Relaxed point defects in Sr2FeC2N2 (Ibam)

Each is one defect in a periodic cell, named by the atoms that it adds and removes. Nearby atoms may have rearranged, and its site needn't be the most stable one. Unless it was free, the lattice is the bulk crystal's, which may come from another functional.

One interstitial N atom (C20Fe10N21Sr20, charge +1), loosely relaxed in r2SCAN:
71
Lattice="-3.7812 -5.1891 -7.6394 -3.7812 5.1891 -7.6394 7.5624 0 -10.1858" pbc="T T T"
Fe -0.029 0.004 -24.213
C 1.158 -0.753 -22.941
Fe -0.01 0.014 -21.666
C -1.189 -0.701 -20.379
C 1.186 0.761 -20.394
N 2.393 1.263 -20.375
Fe 0.01 0.018 -19.115
C 1.212 -0.746 -17.872
Sr 1.182 -3.635 -17.841
Sr -2.647 -1.536 -17.843
N 2.411 -1.249 -17.845
C -1.191 0.745 -17.847
N -2.394 1.247 -17.814
Sr 2.587 1.568 -17.837
C 2.564 4.44 -17.838
Fe 0.012 -0.032 -16.59
C 1.229 0.685 -15.364
C 2.559 -4.455 -15.294
N 1.35 -3.958 -15.287
Sr 2.627 -1.618 -15.302
N -2.401 -1.213 -15.284
C -1.187 -0.756 -15.333
N 2.402 1.219 -15.288
N -5.19 1.272 -15.302
Sr -2.627 1.557 -15.267
Sr 4.953 1.564 -15.283
Sr 1.144 3.621 -15.243
Fe 0.046 -0.041 -14.058
N -0.147 1.515 -12.915
N -5.205 -1.263 -12.756
N -1.427 -3.878 -12.75
Sr 1.146 -3.684 -12.742
Sr -2.632 -1.493 -12.737
Sr 4.996 -1.547 -12.746
N 2.405 -1.352 -12.748
C 1.218 -0.883 -12.737
C -1.293 0.831 -12.713
N -2.567 1.212 -12.731
N 5.113 1.265 -12.738
Sr -5.041 1.547 -12.746
Sr 2.5 1.601 -12.738
Sr -1.285 3.737 -12.734
N 1.373 4.046 -12.716
Fe 0.041 0.014 -11.517
Sr -1.202 -3.618 -10.209
Sr 2.607 -1.586 -10.192
Sr -4.983 -1.548 -10.211
N 5.142 -1.264 -10.178
N -2.382 -1.214 -10.209
C -1.181 -0.726 -10.199
C 1.23 0.741 -10.194
N 2.415 1.261 -10.195
Sr -2.64 1.588 -10.211
N -1.424 3.97 -10.199
C -2.631 4.48 -10.2
Fe 0.003 0.024 -8.944
C -2.619 -4.417 -7.653
Sr -2.591 -1.531 -7.661
N 2.364 -1.252 -7.666
C -1.2 0.779 -7.66
N -2.404 1.273 -7.669
Sr -1.217 3.669 -7.654
C 1.171 -0.728 -7.639
Sr 2.586 1.577 -7.643
Fe -0.02 0.04 -6.392
N -2.404 -1.229 -5.115
C -1.202 -0.718 -5.11
C 1.142 0.821 -5.108
Fe -0.036 0.059 -3.837
C -1.238 0.777 -2.551
Fe -0.034 0.025 -1.284

One interstitial N atom (C20Fe10N21Sr20, charge +3), loosely relaxed in r2SCAN:
71
Lattice="-3.7812 -5.1891 -7.6394 -3.7812 5.1891 -7.6394 7.5624 0 -10.1858" pbc="T T T"
Fe 0.009 0.033 -24.175
C 1.191 -0.73 -22.911
Fe 0 0.034 -21.633
C -1.193 -0.736 -20.382
C 1.173 0.772 -20.354
N 2.375 1.254 -20.338
Fe -0.032 0.007 -19.072
C -1.259 0.747 -17.87
Sr 1.183 -3.618 -17.817
Sr -2.634 -1.597 -17.825
N 2.358 -1.204 -17.789
C 1.177 -0.708 -17.819
N -2.434 1.248 -17.816
Sr 2.622 1.603 -17.807
C 2.602 4.474 -17.824
Fe -0.06 0.031 -16.51
C 2.614 -4.379 -15.271
N 1.411 -3.883 -15.274
Sr 2.614 -1.504 -15.27
N -2.426 -1.328 -15.272
C -1.231 -0.893 -15.253
C 1.286 0.866 -15.305
N 2.551 1.204 -15.277
N -5.142 1.259 -15.264
Sr -2.545 1.605 -15.273
Sr 5.019 1.56 -15.266
Sr 1.26 3.727 -15.286
N 0.112 1.488 -15.119
Fe -0.083 -0.035 -13.953
Sr -1.158 3.617 -12.764
N -1.373 -3.972 -12.717
Sr 1.173 -3.616 -12.737
Sr -2.64 -1.625 -12.714
Sr 4.978 -1.533 -12.726
N -5.175 -1.234 -12.709
N 2.366 -1.215 -12.735
C 1.166 -0.751 -12.691
N -2.43 1.224 -12.734
N 5.174 1.272 -12.717
Sr -4.992 1.56 -12.72
Sr 2.613 1.565 -12.739
N 1.394 3.943 -12.721
C -1.271 0.701 -12.619
Fe -0.032 -0.006 -11.432
Sr -1.213 -3.627 -10.16
Sr -4.981 -1.537 -10.161
Sr 2.623 -1.548 -10.175
N -2.419 -1.229 -10.171
N 5.179 -1.216 -10.186
C 1.177 0.745 -10.168
N 2.38 1.231 -10.191
Sr -2.616 1.577 -10.178
N -1.397 3.932 -10.199
C -2.586 4.448 -10.175
C -1.221 -0.739 -10.144
Fe -0.026 0.019 -8.894
N 2.379 -1.164 -7.672
C -2.568 -4.417 -7.626
Sr -2.589 -1.549 -7.62
C 1.173 -0.711 -7.621
C -1.217 0.764 -7.623
N -2.411 1.265 -7.638
Sr 2.62 1.502 -7.63
Sr -1.222 3.647 -7.635
Fe -0.01 0.017 -6.349
N -2.39 -1.246 -5.079
C -1.191 -0.751 -5.079
C 1.202 0.728 -5.076
Fe -0.001 0.002 -3.801
C -1.193 0.766 -2.53
Fe 0.012 0.033 -1.265

One interstitial N atom (C20Fe10N21Sr20, charge -1), loosely relaxed in r2SCAN:
71
Lattice="-3.7812 -5.1891 -7.6394 -3.7812 5.1891 -7.6394 7.5624 0 -10.1858" pbc="T T T"
Fe 0.031 -0.035 -24.204
C 1.236 -0.761 -22.926
Fe 0.039 -0.02 -21.658
C -1.18 -0.722 -20.381
C 1.218 0.755 -20.393
N 2.424 1.266 -20.382
Fe 0.014 0.036 -19.121
N 2.428 -1.243 -17.869
C 1.248 -0.683 -17.876
N -2.423 1.255 -17.877
Sr 1.184 -3.613 -17.794
Sr -2.589 -1.528 -17.825
C -1.2 0.788 -17.829
Sr 2.617 1.594 -17.831
C 2.593 4.443 -17.83
Fe 0.06 0.06 -16.609
C 2.607 -4.518 -15.29
N 1.384 -4.096 -15.286
Sr 2.495 -1.566 -15.279
N 0.035 -1.502 -15.275
N -2.443 -1.26 -15.281
C -1.154 -0.827 -15.278
C 1.255 0.794 -15.283
N -5.148 1.256 -15.282
N 2.455 1.292 -15.279
Sr -2.521 1.443 -15.286
Sr 5.006 1.558 -15.269
Sr 1.173 3.617 -15.284
Fe 0.057 0.066 -13.952
Sr 1.164 -3.602 -12.779
N -5.114 -1.257 -12.75
N -1.389 -3.932 -12.73
Sr 4.964 -1.551 -12.74
Sr -2.568 -1.535 -12.736
N 2.422 -1.241 -12.701
C 1.244 -0.682 -12.686
C -1.203 0.793 -12.743
N -2.427 1.258 -12.696
N 5.168 1.257 -12.71
Sr -4.953 1.561 -12.741
Sr 2.624 1.6 -12.724
Sr -1.18 3.632 -12.732
N 1.393 3.962 -12.74
Fe 0.008 0.032 -11.442
Sr -1.176 -3.626 -10.183
Sr -4.952 -1.553 -10.21
Sr 2.593 -1.561 -10.169
N -2.386 -1.246 -10.178
N 5.162 -1.24 -10.191
C -1.179 -0.736 -10.181
C 1.198 0.757 -10.171
N 2.406 1.267 -10.183
Sr -2.584 1.564 -10.175
N -1.374 3.948 -10.195
C -2.584 4.446 -10.186
Fe 0.007 -0.004 -8.895
C -2.568 -4.449 -7.642
Sr -2.589 -1.56 -7.627
N 2.386 -1.305 -7.634
C 1.179 -0.798 -7.632
C -1.185 0.74 -7.63
N -2.392 1.247 -7.625
Sr 2.553 1.495 -7.645
Sr -1.158 3.637 -7.648
Fe 0 -0.024 -6.36
N -2.406 -1.259 -5.089
C -1.197 -0.759 -5.087
C 1.186 0.743 -5.091
Fe -0.002 0 -3.819
C -1.188 0.747 -2.537
Fe 0.01 0 -1.273

One interstitial N atom (C20Fe10N21Sr20, charge -3), loosely relaxed in r2SCAN:
71
Lattice="-3.7812 -5.1891 -7.6394 -3.7812 5.1891 -7.6394 7.5624 0 -10.1858" pbc="T T T"
Fe 0.036 -0.032 -24.201
C 1.246 -0.76 -22.924
Fe 0.044 -0.015 -21.654
C -1.189 -0.727 -20.368
C 1.232 0.764 -20.378
N 2.451 1.258 -20.4
Fe 0.022 0.03 -19.125
N 2.432 -1.259 -17.865
C 1.249 -0.686 -17.875
N -2.433 1.254 -17.875
Sr 1.196 -3.627 -17.796
Sr -2.55 -1.518 -17.822
C -1.201 0.789 -17.826
Sr 2.585 1.577 -17.829
C 2.595 4.448 -17.831
Fe 0.063 0.068 -16.596
C 2.612 -4.511 -15.293
N 1.387 -4.088 -15.281
N -0.005 -1.508 -15.274
Sr 2.471 -1.543 -15.273
N -2.487 -1.254 -15.28
C -1.185 -0.82 -15.28
C 1.273 0.81 -15.282
N -5.136 1.258 -15.28
N 2.486 1.306 -15.282
Sr -2.506 1.437 -15.287
Sr 5.014 1.558 -15.271
Sr 1.173 3.617 -15.293
Fe 0.071 0.07 -13.967
Sr 1.178 -3.611 -12.777
Sr -4.942 1.562 -12.753
N 1.373 3.973 -12.762
N -1.38 -3.939 -12.729
Sr -2.532 -1.517 -12.743
Sr 4.975 -1.548 -12.743
N -5.098 -1.252 -12.735
N 2.439 -1.248 -12.701
C 1.256 -0.68 -12.684
C -1.191 0.791 -12.74
N -2.422 1.262 -12.696
N 5.142 1.252 -12.708
Sr 2.589 1.589 -12.725
Sr -1.194 3.634 -12.737
Fe 0.016 0.02 -11.431
Sr -1.187 -3.632 -10.177
Sr -4.973 -1.553 -10.202
Sr 2.584 -1.562 -10.177
N -2.414 -1.248 -10.16
N 5.158 -1.235 -10.191
C -1.197 -0.751 -10.201
C 1.217 0.762 -10.181
N 2.436 1.255 -10.157
Sr -2.562 1.564 -10.182
N -1.344 3.953 -10.201
C -2.563 4.448 -10.193
Fe 0.001 -0.01 -8.906
C -2.56 -4.454 -7.649
Sr -2.595 -1.564 -7.62
N 2.385 -1.299 -7.641
C 1.171 -0.801 -7.63
C -1.194 0.733 -7.633
N -2.406 1.239 -7.639
Sr 2.536 1.498 -7.632
Sr -1.173 3.641 -7.644
Fe -0.007 -0.025 -6.36
N -2.427 -1.258 -5.092
C -1.214 -0.752 -5.08
C 1.189 0.734 -5.089
Fe -0.005 -0.007 -3.813
C -1.206 0.744 -2.533
Fe 0.012 0.004 -1.281

One interstitial N atom (C20Fe10N21Sr20, charge -2, atomic moments summing to 1 μB), loosely relaxed in r2SCAN:
71
Lattice="-3.7812 -5.1891 -7.6394 -3.7812 5.1891 -7.6394 7.5624 0 -10.1858" pbc="T T T"
Fe 0.033 -0.034 -24.2
C 1.246 -0.76 -22.924
Fe 0.043 -0.012 -21.659
C -1.178 -0.72 -20.381
C 1.23 0.757 -20.397
N 2.437 1.269 -20.387
Fe 0.022 0.044 -19.126
N 2.429 -1.253 -17.87
C 1.249 -0.688 -17.868
N -2.428 1.254 -17.881
Sr 1.187 -3.616 -17.797
Sr -2.57 -1.526 -17.817
C -1.202 0.786 -17.825
Sr 2.619 1.59 -17.836
C 2.592 4.446 -17.827
Fe 0.065 0.062 -16.612
C 2.606 -4.51 -15.29
N 1.383 -4.085 -15.281
N 0.002 -1.506 -15.291
Sr 2.464 -1.547 -15.281
N -2.48 -1.258 -15.294
C -1.18 -0.828 -15.261
C 1.282 0.812 -15.263
N -5.147 1.253 -15.285
N 2.487 1.309 -15.298
Sr -2.505 1.427 -15.285
Sr 5.009 1.561 -15.267
Sr 1.172 3.622 -15.285
Fe 0.054 0.08 -13.97
Sr 1.16 -3.602 -12.776
Sr -4.947 1.561 -12.751
N -1.387 -3.935 -12.721
Sr 4.959 -1.551 -12.739
Sr -2.53 -1.519 -12.743
N -5.101 -1.255 -12.743
N 2.434 -1.244 -12.708
C 1.252 -0.676 -12.687
C -1.21 0.787 -12.742
N -2.438 1.261 -12.698
N 5.156 1.254 -12.714
Sr 2.587 1.592 -12.72
Sr -1.18 3.627 -12.735
N 1.391 3.968 -12.742
Fe 0.014 0.028 -11.434
Sr -1.178 -3.624 -10.178
Sr -4.957 -1.557 -10.202
Sr 2.586 -1.556 -10.177
N -2.421 -1.247 -10.152
N 5.16 -1.239 -10.188
C -1.202 -0.756 -10.213
C 1.219 0.771 -10.193
N 2.441 1.257 -10.152
Sr -2.566 1.554 -10.178
N -1.361 3.948 -10.199
C -2.574 4.444 -10.184
Fe 0.004 -0.019 -8.906
C -2.568 -4.454 -7.647
Sr -2.599 -1.561 -7.613
N 2.387 -1.307 -7.634
C 1.178 -0.803 -7.636
C -1.177 0.732 -7.634
N -2.385 1.246 -7.624
Sr 2.54 1.499 -7.632
Sr -1.158 3.64 -7.641
Fe -0.001 -0.037 -6.356
N -2.419 -1.257 -5.08
C -1.208 -0.759 -5.082
C 1.186 0.741 -5.088
Fe -0.002 -0.01 -3.816
C -1.198 0.745 -2.538
Fe 0.007 -0.004 -1.278

Sr in place of one Fe atom (C20Fe9N20Sr21, charge +2), loosely relaxed in r2SCAN:
70
Lattice="-3.7812 -5.1891 -7.6394 -3.7812 5.1891 -7.6394 7.5624 0 -10.1858" pbc="T T T"
C 1.208 -0.787 -22.425
Fe -0.026 -0.009 -21.453
N 2.436 1.181 -20.268
C -1.212 -0.806 -20.155
C 1.225 0.698 -20.183
Fe 0.022 -0.06 -18.923
Sr 1.012 -3.577 -17.96
Sr -2.562 -1.586 -17.773
Sr 2.584 1.498 -17.79
N 2.447 -1.382 -17.722
C 1.234 -0.84 -17.737
C -1.188 0.743 -17.75
N -2.398 1.243 -17.694
Sr 3.768 -4.358 -16.541
Fe 0.017 -0.026 -16.469
N 1.49 -3.923 -15.366
N -5.258 1.234 -15.31
N 2.377 1.311 -15.268
Sr 4.972 1.53 -15.314
Sr 2.499 -1.446 -15.202
N -2.406 -1.241 -15.242
C -1.192 -0.751 -15.229
C 1.169 0.789 -15.233
Sr -2.559 1.567 -15.229
Sr 1.222 3.665 -15.189
C 2.408 -4.338 -14.561
Fe -0.004 0.009 -13.963
N -1.416 -3.955 -12.78
Sr 4.868 -1.692 -12.809
N -5.294 -1.185 -12.84
N 5.105 1.141 -12.848
Sr 2.558 1.539 -12.756
Sr -1.154 3.576 -12.78
Sr -2.643 -1.559 -12.749
N 2.397 -1.261 -12.68
C 1.189 -0.765 -12.702
C -1.198 0.717 -12.705
N -2.409 1.209 -12.694
Sr 1.204 -3.623 -12.556
Sr -4.82 1.524 -12.602
N 1.371 3.893 -12.616
Fe -0.011 -0.038 -11.456
C 6.359 -0.766 -10.716
C -2.513 4.385 -10.388
Sr -1.068 -3.532 -10.327
N -1.311 3.928 -10.326
Sr 2.61 -1.561 -10.156
N -2.43 -1.254 -10.222
C -1.222 -0.752 -10.212
C 1.177 0.715 -10.208
N 2.382 1.211 -10.192
Sr -2.581 1.547 -10.155
Sr -4.991 -1.608 -10.099
N 5.324 -1.188 -10.143
Fe -0.009 -0.012 -8.952
C -2.431 -4.417 -8.355
Sr -2.559 -1.438 -7.714
N 2.441 -1.214 -7.669
C 1.221 -0.746 -7.698
C -1.179 0.773 -7.687
Sr -1.155 3.62 -7.731
N -2.388 1.29 -7.645
Sr 2.611 1.577 -7.644
Fe -0.009 -0.043 -6.472
N -2.391 -1.413 -5.155
C -1.206 -0.841 -5.237
C 1.182 0.698 -5.216
Fe -0.015 -0.082 -4.004
C -1.252 0.68 -2.722
Fe 0.038 -0.033 -1.555

Sr in place of one Fe atom (C20Fe9N20Sr21, charge +4), loosely relaxed in r2SCAN:
70
Lattice="-3.7812 -5.1891 -7.6394 -3.7812 5.1891 -7.6394 7.5624 0 -10.1858" pbc="T T T"
C 1.369 -0.817 -22.205
Fe 0.052 -0.02 -21.377
N 2.49 1.193 -20.272
C -1.245 -0.745 -20.23
C 1.3 0.71 -20.187
Fe 0.024 -0.035 -18.937
Sr 1.141 -3.658 -17.898
Sr -2.546 -1.564 -17.824
N 2.382 -1.339 -17.786
N -2.342 1.276 -17.8
Sr 2.564 1.422 -17.82
C 1.186 -0.809 -17.706
C -1.154 0.756 -17.721
Fe 0.033 0.009 -16.459
Sr 3.781 4.365 -16.55
N 1.563 -4.066 -15.342
Sr 2.539 -1.53 -15.276
N -2.346 -1.241 -15.254
N 2.406 1.374 -15.288
Sr 4.995 1.422 -15.279
Sr -2.574 1.551 -15.258
C -1.146 -0.73 -15.216
C 1.212 0.817 -15.248
N -5.342 1.122 -15.216
Sr 1.008 3.585 -15.163
C 2.604 -4.456 -14.751
Fe 0.021 0.065 -13.969
Sr 4.798 -1.739 -12.872
N -1.433 -3.916 -12.756
N 5.07 1.192 -12.828
Sr 2.568 1.589 -12.753
Sr 1.117 -3.596 -12.674
Sr -2.546 -1.526 -12.727
N -5.246 -1.26 -12.721
N 2.359 -1.281 -12.739
C 1.177 -0.731 -12.714
C -1.197 0.778 -12.721
N -2.417 1.24 -12.717
Sr -4.925 1.531 -12.655
Sr -1.239 3.624 -12.733
N 1.321 4.011 -12.651
Fe 0 0.03 -11.462
C 6.196 -0.817 -10.901
N -1.321 4.019 -10.275
C -2.537 4.446 -10.33
Sr -1.112 -3.592 -10.245
Sr 2.543 -1.525 -10.191
N -2.356 -1.277 -10.183
N 5.249 -1.265 -10.203
C -1.174 -0.726 -10.207
C 1.191 0.776 -10.2
N 2.412 1.239 -10.201
Sr -2.57 1.59 -10.167
Sr -4.797 -1.74 -10.045
Fe -0.021 0.063 -8.945
C -2.604 -4.455 -8.167
Sr -1.001 3.587 -7.764
N 2.349 -1.24 -7.665
C 1.148 -0.732 -7.701
C -1.212 0.82 -7.668
Sr 2.572 1.553 -7.664
Sr -2.543 -1.527 -7.643
N -2.406 1.376 -7.627
Fe -0.032 0.01 -6.458
C -1.185 -0.809 -5.212
C 1.158 0.756 -5.199
N -2.381 -1.34 -5.133
Fe -0.027 -0.028 -3.985
C -1.302 0.711 -2.73
Fe -0.052 -0.019 -1.543

Sr in place of one Fe atom (C20Fe9N20Sr21, charge +3, atomic moments summing to 0.9 μB), loosely relaxed in r2SCAN:
70
Lattice="-3.7812 -5.1891 -7.6394 -3.7812 5.1891 -7.6394 7.5624 0 -10.1858" pbc="T T T"
C 1.196 -0.762 -22.415
Fe -0.033 -0.001 -21.413
N 2.474 1.158 -20.276
C -1.254 -0.788 -20.165
C 1.27 0.681 -20.213
Fe 0.03 -0.067 -18.938
Sr 1.003 -3.6 -17.965
Sr -2.578 -1.588 -17.784
Sr 2.596 1.5 -17.801
N 2.437 -1.403 -17.732
C 1.233 -0.848 -17.718
C -1.173 0.732 -17.736
N -2.374 1.245 -17.717
Sr 3.777 -4.292 -16.545
Fe 0.022 -0.04 -16.467
N 1.476 -3.946 -15.317
N -5.254 1.23 -15.299
N 2.379 1.304 -15.274
Sr 4.964 1.52 -15.312
Sr 2.518 -1.437 -15.203
N -2.415 -1.236 -15.248
C -1.199 -0.757 -15.233
C 1.171 0.785 -15.237
Sr -2.552 1.567 -15.244
Sr 1.193 3.633 -15.19
C 2.408 -4.388 -14.575
Fe 0.001 -0.003 -13.971
N -1.431 -3.946 -12.78
Sr 4.884 -1.689 -12.813
Sr -2.62 -1.558 -12.752
N -5.325 -1.167 -12.822
N 5.091 1.148 -12.842
Sr 2.542 1.543 -12.756
Sr -1.183 3.587 -12.778
N 2.399 -1.27 -12.69
C 1.192 -0.771 -12.707
C -1.183 0.716 -12.71
N -2.39 1.21 -12.706
Sr 1.154 -3.599 -12.564
Sr -4.79 1.548 -12.598
N 1.338 3.914 -12.616
Fe -0.003 -0.044 -11.46
C 6.372 -0.752 -10.703
C -2.524 4.393 -10.388
Sr -1.071 -3.545 -10.326
N -1.325 3.932 -10.322
Sr 2.605 -1.559 -10.158
N -2.408 -1.268 -10.223
C -1.203 -0.763 -10.212
C 1.177 0.718 -10.212
N 2.381 1.217 -10.199
Sr -2.551 1.543 -10.16
Sr -4.932 -1.654 -10.09
N 5.338 -1.173 -10.126
Fe -0.004 -0.006 -8.953
C -2.427 -4.415 -8.349
Sr -2.535 -1.429 -7.709
N 2.427 -1.223 -7.67
C 1.21 -0.753 -7.695
C -1.172 0.784 -7.69
Sr -1.176 3.619 -7.736
N -2.381 1.299 -7.645
Sr 2.58 1.569 -7.645
Fe -0.016 -0.038 -6.468
N -2.393 -1.413 -5.154
C -1.207 -0.838 -5.232
C 1.167 0.709 -5.211
Fe -0.028 -0.067 -3.997
C -1.265 0.687 -2.714
Fe 0.036 -0.009 -1.547

Sr in place of one C atom (C19Fe10N20Sr21, charge +2), loosely relaxed in r2SCAN:
70
Lattice="-3.7812 -5.1891 -7.6394 -3.7812 5.1891 -7.6394 7.5624 0 -10.1858" pbc="T T T"
Fe -0.249 -0.545 -23.654
Fe -0.024 -0.074 -21.452
C 1.232 0.626 -20.277
N 2.433 1.099 -20.348
C -1.218 -0.793 -20.228
Fe 0.029 -0.115 -18.987
Sr -2.661 -1.557 -17.795
N 2.381 -1.553 -17.827
C 1.217 -0.913 -17.762
C -1.132 0.701 -17.767
N -2.31 1.255 -17.816
Sr 2.628 1.455 -17.825
C 2.668 4.224 -17.468
Fe 0.047 -0.072 -16.508
N 1.385 -3.928 -15.267
Sr 2.567 -1.507 -15.308
Sr -5.052 -1.181 -15.272
N -2.422 -1.178 -15.269
C -1.21 -0.715 -15.257
C 1.201 0.718 -15.265
N 2.418 1.193 -15.28
Sr -2.562 1.631 -15.286
Sr 4.937 1.62 -15.301
Sr 1.064 3.501 -15.227
C 2.534 -4.463 -15.1
Fe -0.006 0.029 -13.992
Sr 4.759 -1.828 -12.952
C 6.204 0.608 -12.894
N 2.332 -1.305 -12.753
Sr -4.857 1.64 -12.791
Sr 2.544 1.56 -12.763
N -1.362 -3.896 -12.732
Sr 1.169 -3.663 -12.708
Sr -2.516 -1.525 -12.735
N -5.013 -1.128 -12.663
C 1.143 -0.765 -12.73
C -1.167 0.819 -12.745
N 5.092 1.242 -12.725
N -2.352 1.346 -12.727
Sr -1.232 3.709 -12.741
N 1.34 3.96 -12.7
C -6.215 -0.762 -12.627
Fe -0.001 0.035 -11.473
N 5.513 -1.29 -10.682
C -2.724 4.382 -10.251
Sr -4.905 -1.62 -10.173
Sr 2.513 -1.528 -10.231
N -2.367 -1.251 -10.196
C -1.174 -0.705 -10.199
C 1.165 0.809 -10.243
N 2.378 1.282 -10.21
Sr 4.75 1.436 -10.209
Sr -2.597 1.573 -10.19
N -1.494 3.983 -10.205
Sr -1.129 -3.638 -10.143
Fe 0.009 0.146 -8.951
Sr -2.204 -1.247 -7.684
N 2.384 -1.141 -7.69
C 1.181 -0.627 -7.685
C -1.104 1.033 -7.678
N -2.325 1.493 -7.654
Sr -3.589 -3.744 -7.62
N -1.272 -3.73 -7.644
Sr 2.595 1.656 -7.626
Fe 0.026 0.166 -6.425
N -2.386 -1.189 -5.188
C -1.189 -0.656 -5.214
C 1.204 0.837 -5.093
Fe -0.059 0.068 -3.928
Fe -0.503 -0.618 -1.61

Sr in place of one C atom (C19Fe10N20Sr21, charge +4), relaxed in r2SCAN:
70
Lattice="-3.7812 -5.1891 -7.6394 -3.7812 5.1891 -7.6394 7.5624 0 -10.1858" pbc="T T T"
C 1.094 -0.889 -22.786
Fe -0.04 -0.073 -21.482
C 1.204 0.716 -20.307
N 2.401 1.243 -20.329
C -1.217 -0.794 -20.208
Fe 0.039 -0.075 -19.014
C 2.961 4.594 -18.134
Sr -2.602 -1.58 -17.798
C -1.149 0.729 -17.797
N -2.328 1.276 -17.834
Sr 2.622 1.43 -17.782
N 2.393 -1.445 -17.733
C 1.2 -0.861 -17.746
N 1.959 3.956 -17.609
Sr 3.893 -3.387 -16.699
Fe 0.006 -0.029 -16.514
Fe 3.346 4.505 -16.179
N 1.416 -3.985 -15.334
N -2.48 -1.138 -15.289
C -1.249 -0.711 -15.262
C 1.174 0.73 -15.256
N 2.402 1.187 -15.261
Sr 4.98 1.515 -15.306
Sr -2.643 1.569 -15.322
Sr 0.982 3.412 -15.197
Sr 2.449 -1.422 -15.128
C 2.442 -4.708 -15.019
Fe -0.015 -0.013 -14.001
N -1.388 -3.943 -12.812
Sr -2.636 -1.565 -12.801
C -1.199 0.748 -12.756
N -2.403 1.243 -12.767
Sr 2.6 1.57 -12.753
Sr -1.206 3.613 -12.774
Sr 1.218 -3.64 -12.741
Sr 5.042 -1.566 -12.734
N -5.227 -1.23 -12.729
N 2.435 -1.22 -12.675
C 1.212 -0.742 -12.71
N 5.209 1.18 -12.749
N 1.37 3.916 -12.675
Sr -4.832 1.419 -12.603
Fe 0.012 0.04 -11.493
C -2.499 4.479 -10.415
Sr -1.075 -3.456 -10.349
N -2.423 -1.121 -10.309
C -1.21 -0.652 -10.269
Sr 4.796 1.515 -10.253
N -1.36 3.937 -10.262
Sr -4.937 -1.587 -10.154
Sr 2.545 -1.548 -10.19
C 1.189 0.766 -10.244
N 2.406 1.226 -10.204
Sr -2.572 1.619 -10.198
Fe -0.009 0.084 -8.966
N -2.17 -3.986 -8.25
Sr -2.388 -1.261 -7.845
N 2.315 -1.272 -7.679
C 1.133 -0.726 -7.707
C -1.121 0.942 -7.689
N -2.34 1.431 -7.664
Sr 2.567 1.61 -7.665
Sr -1.345 3.866 -7.686
Fe -0.012 0.051 -6.443
N -2.309 -1.475 -5.192
C -1.155 -0.83 -5.191
C 1.201 0.752 -5.204
Fe 0.021 -0.008 -3.937
C -1.14 0.76 -2.664
Fe 0.254 0.263 -1.44

Sr in place of one C atom (C19Fe10N20Sr21, charge -2, atomic moments summing to 2 μB), loosely relaxed in r2SCAN:
70
Lattice="-3.7812 -5.1891 -7.6394 -3.7812 5.1891 -7.6394 7.5624 0 -10.1858" pbc="T T T"
C 1.215 -0.817 -22.873
Fe -0.009 0 -21.592
C 1.241 0.688 -20.373
C -1.196 -0.775 -20.343
N 2.456 1.162 -20.318
Fe 0.055 -0.113 -19.075
C 2.394 4.244 -18.093
Sr -2.626 -1.549 -17.798
N 2.423 -1.539 -17.802
C 1.244 -0.916 -17.815
C -1.113 0.683 -17.824
N -2.307 1.223 -17.812
Sr 2.573 1.538 -17.806
Fe 0.054 -0.107 -16.55
Fe 3.473 4.532 -16.324
C 2.463 -4.608 -15.257
Sr 2.596 -1.577 -15.252
Sr -5.1 -1.163 -15.272
N -2.427 -1.187 -15.261
C -1.206 -0.733 -15.279
C 1.222 0.67 -15.291
N 2.441 1.14 -15.286
Sr -2.55 1.608 -15.262
Sr 4.975 1.63 -15.309
N 1.299 -3.993 -15.247
Sr 1.04 3.488 -15.212
Fe -0.003 0.009 -14.011
Sr 4.893 -1.667 -12.768
C 6.258 0.669 -12.781
N 5.061 1.218 -12.801
Sr 2.58 1.571 -12.766
N -1.329 -3.866 -12.74
Sr 1.207 -3.683 -12.718
Sr -2.587 -1.527 -12.726
N 2.362 -1.289 -12.731
N -5.087 -1.184 -12.657
C 1.166 -0.758 -12.725
C -1.169 0.799 -12.746
N -2.36 1.326 -12.708
Sr -4.893 1.56 -12.724
Sr -1.215 3.723 -12.729
N 1.36 3.933 -12.688
Fe 0.001 0.036 -11.474
N -1.319 4.006 -10.251
Sr -4.945 -1.605 -10.167
Sr 2.475 -1.548 -10.185
N -2.376 -1.221 -10.177
C -1.183 -0.672 -10.186
C 1.176 0.811 -10.241
N 2.388 1.291 -10.22
Sr 4.823 1.342 -10.213
Sr -2.593 1.664 -10.157
C -2.576 4.41 -10.228
Sr -1.146 -3.635 -10.124
N 4.959 -1.382 -10.131
Fe 0.016 0.161 -8.938
Sr -2.187 -1.219 -7.655
N 2.354 -1.189 -7.653
C 1.166 -0.632 -7.658
C -1.093 1.044 -7.656
N -2.324 1.484 -7.652
N -1.215 -3.679 -7.609
Sr 2.619 1.639 -7.633
Sr -3.552 -3.671 -7.405
Fe 0.035 0.182 -6.409
N -2.36 -1.235 -5.134
C -1.165 -0.663 -5.143
C 1.231 0.849 -5.073
Fe 0.012 0.074 -3.901
Fe -0.287 -0.429 -1.551
